Relaxed structures: Fm-3m Cs2ZrCl6(110) on Pn-3m Cu2O(110)

1 cell of Cs2ZrCl6(110) on 3 of Cu2O(110), with [1-10] along [1-11]; the film is strained by +0.7% and +0.7% in the plane and −0.2% along its normal. The learned potential PET-MAD placed the film on the substrate, for up to three pairs of terminations. DFT then relaxed up to 6 Å on each side of the interface, with the rest of the substrate held and the rest of the film rigid, and the same atoms of each slab alone.

The interface (30 Cl, 10 Cs, 96 Cu, 48 O and 5 Zr atoms), relaxed in r2SCAN+rVV10:
189
Lattice="4.2398 5.996 0 -8.4796 5.996 0 0 0 56" pbc="T T F"
Cu -2.422 3.002 7.082
Cu 1.818 3.002 7.082
Cu -2.422 8.998 7.082
O -4.191 3.002 7.735
O 0.049 3.002 7.735
O -4.191 8.998 7.735
O -6.235 6.001 7.764
O -1.995 6.001 7.764
O 2.245 6.001 7.764
Cu -0.877 1.411 7.893
Cu -5.115 4.595 7.897
Cu -0.875 4.595 7.897
Cu -5.117 7.407 7.893
Cu -0.877 7.407 7.893
Cu -5.115 10.591 7.897
Cu -7.337 6.001 9.211
Cu -3.097 6.001 9.211
Cu 1.143 6.001 9.211
Cu -3.316 2.997 9.398
Cu 0.923 2.997 9.398
Cu -3.316 8.993 9.398
Cu -5.236 4.486 10.749
Cu -0.996 4.486 10.749
O -8.429 6.001 10.711
O -4.189 6.001 10.711
O 0.05 6.001 10.711
Cu -5.236 10.482 10.749
Cu -1 1.518 10.754
O -2.087 3.004 10.778
Cu -5.24 7.514 10.754
Cu -1 7.514 10.754
O -6.327 9 10.778
O -2.087 9 10.778
Cu -3.18 2.998 12.233
Cu 1.06 2.998 12.233
Cu -7.42 5.996 12.233
Cu -3.18 5.996 12.233
Cu 1.06 5.996 12.233
Cu -3.18 8.994 12.233
Cu -1.06 1.499 13.732
O -4.24 2.998 13.732
O 0 2.998 13.732
Cu -5.3 4.497 13.732
Cu -1.06 4.497 13.732
Cu 3.18 4.497 13.732
O -6.36 5.996 13.732
O -2.12 5.996 13.732
O 2.12 5.996 13.732
Cu -5.3 7.495 13.732
Cu -1.06 7.495 13.732
O -4.24 8.994 13.732
Cu -3.18 2.998 15.231
Cu 1.06 2.998 15.231
Cu -7.42 5.996 15.231
Cu -3.18 5.996 15.231
Cu 1.06 5.996 15.231
Cu -3.18 8.994 15.231
O 0 0 16.73
Cu -1.06 1.499 16.73
O -2.12 2.998 16.73
O 2.12 2.998 16.73
Cu -5.3 4.497 16.73
Cu -1.06 4.497 16.73
Cu 3.18 4.497 16.73
O -4.24 5.996 16.73
O 0 5.996 16.73
Cu -5.3 7.495 16.73
Cu -1.06 7.495 16.73
O -2.12 8.994 16.73
Cu -3.18 2.998 18.229
Cu 1.06 2.998 18.229
Cu -7.42 5.996 18.229
Cu -3.18 5.996 18.229
Cu 1.06 5.996 18.229
Cu -3.18 8.994 18.229
Cu -1.06 1.499 19.728
O -4.24 2.998 19.728
O 0 2.998 19.728
Cu -5.3 4.497 19.728
Cu -1.06 4.497 19.728
Cu 3.18 4.497 19.728
O -6.36 5.996 19.728
O -2.12 5.996 19.728
O 2.12 5.996 19.728
Cu -5.3 7.495 19.728
Cu -1.06 7.495 19.728
O -4.24 8.994 19.728
Cu -3.18 2.998 21.227
Cu 1.06 2.998 21.227
Cu -7.42 5.996 21.227
Cu -3.18 5.996 21.227
Cu 1.06 5.996 21.227
Cu -3.18 8.994 21.227
O 0 0 22.726
Cu -1.06 1.499 22.726
O -2.12 2.998 22.726
O 2.12 2.998 22.726
Cu -5.3 4.497 22.726
Cu -1.06 4.497 22.726
Cu 3.18 4.497 22.726
O -4.24 5.996 22.726
O 0 5.996 22.726
Cu -5.3 7.495 22.726
Cu -1.06 7.495 22.726
O -2.12 8.994 22.726
Cu -3.18 2.998 24.225
Cu 1.06 2.998 24.225
Cu -7.42 5.996 24.225
Cu -3.18 5.996 24.225
Cu 1.06 5.996 24.225
Cu -3.18 8.994 24.225
Cu -1.021 1.47 25.714
O 0.051 2.966 25.748
O -4.268 3.089 25.691
Cu -1.01 4.473 25.68
Cu -5.356 4.585 25.722
O -2.051 5.994 25.658
O 2.159 5.958 25.687
Cu -5.366 7.487 25.729
Cu -1.042 7.541 25.666
O -4.237 8.938 25.719
Cu -5.276 10.448 25.69
O -6.497 6.04 25.813
Cu 1.025 5.971 27.136
Cu -3.234 6.153 27.069
Cu -2.995 8.914 27.088
Cu -3.159 3.022 27.166
Cu -7.652 6.137 27.291
Cu 0.937 2.932 27.381
Cu -1.095 4.441 28.39
Cu -5.13 4.629 28.445
Cu -1.094 7.529 28.441
Cu -1.249 1.318 28.512
O -2.079 2.931 28.615
O -0.092 5.991 28.595
O -4.322 6.283 28.575
Cu -5.517 7.681 28.67
O -1.976 9.127 28.652
Cu 2.775 4.486 28.819
O 4.061 5.851 28.906
O 1.744 2.99 29.03
Cu -3.27 10.391 29.045
Cu -2.8 5.995 29.596
Cu 1.172 6.043 29.998
Cl 0.303 8.73 30.942
Cl -1.686 5.439 31.348
Cs 0.067 2.41 31.432
Cl 1.692 5.818 32.132
Zr -0.418 7.216 32.689
Cs -4.769 5.577 32.761
Cl -2.524 8.474 32.802
Cl -3.485 2.559 34.35
Cl -1.128 5.725 34.531
Cl -7.839 5.755 34.48
Cl -5.83 8.601 34.456
Cl -4.781 5.744 36.23
Zr -6.819 7.191 36.242
Cl -0.328 2.604 36.319
Cs 1.783 5.646 36.307
Cs -2.533 8.642 36.305
Cl -7.777 5.721 37.996
Cl -5.748 8.578 37.996
Cl -3.625 2.578 38.135
Cl -1.42 5.723 38.137
Cs -0.407 2.658 39.888
Cs -4.641 5.644 39.886
Cl 1.615 5.725 39.887
Zr -0.404 7.151 39.887
Cl -2.427 8.571 39.886
Cl -3.628 2.582 41.638
Cl -1.417 5.721 41.637
Cl -7.78 5.723 41.778
Cl -5.745 8.574 41.776
Cl -0.3 2.586 43.505
Cl -4.749 5.717 43.505
Cs 1.704 5.661 43.544
Zr -6.763 7.151 43.518
Cs -2.507 8.64 43.546
Cl -7.76 5.738 45.295
Cl -5.76 8.562 45.294
Cl -1.397 5.739 45.419
Cl 0.59 8.542 45.415
Cs -0.528 2.742 47.078
Cs -4.512 5.555 47.069
Cl 1.617 5.709 47.166
Zr -0.404 7.144 47.248
Cl -2.427 8.573 47.169
Cl -3.603 2.617 48.895
Cl -1.44 5.673 48.897

The strained slab of Fm-3m Cs2ZrCl6(110) alone (30 Cl, 10 Cs and 5 Zr atoms), relaxed in r2SCAN+rVV10:
45
Lattice="4.2398 5.996 0 -8.4796 5.996 0 0 0 32" pbc="T T F"
Cl -3.598 2.614 7.005
Cl -1.442 5.663 7.004
Zr -0.4 7.136 8.643
Cl 1.622 5.705 8.741
Cl -2.423 8.567 8.741
Cs -0.524 2.731 8.825
Cs -4.512 5.55 8.831
Cl -1.396 5.729 10.483
Cl 0.596 8.543 10.483
Cl -7.761 5.725 10.592
Cl -5.756 8.556 10.592
Cs 1.708 5.651 12.347
Cs -2.505 8.631 12.346
Cl -0.299 2.576 12.379
Cl -4.74 5.709 12.38
Zr -6.759 7.141 12.369
Cl -7.773 5.713 14.11
Cl -5.745 8.57 14.11
Cl -3.621 2.57 14.248
Cl -1.417 5.714 14.251
Cs -0.404 2.649 16.001
Cs -4.638 5.636 16
Cl 1.619 5.717 16.001
Zr -0.401 7.142 16
Cl -2.424 8.563 16
Cl -3.625 2.574 17.751
Cl -1.413 5.713 17.751
Cl -7.777 5.714 17.892
Cl -5.741 8.566 17.89
Cl -0.297 2.577 19.619
Cl -4.745 5.709 19.619
Zr -6.759 7.143 19.632
Cs 1.708 5.652 19.658
Cs -2.503 8.632 19.659
Cl -7.757 5.73 21.409
Cl -5.757 8.553 21.407
Cl -1.394 5.731 21.532
Cl 0.593 8.534 21.529
Cs -0.525 2.734 23.192
Cs -4.508 5.546 23.183
Cl 1.621 5.701 23.28
Cl -2.423 8.564 23.282
Zr -0.4 7.136 23.362
Cl -3.599 2.609 25.009
Cl -1.437 5.664 25.011
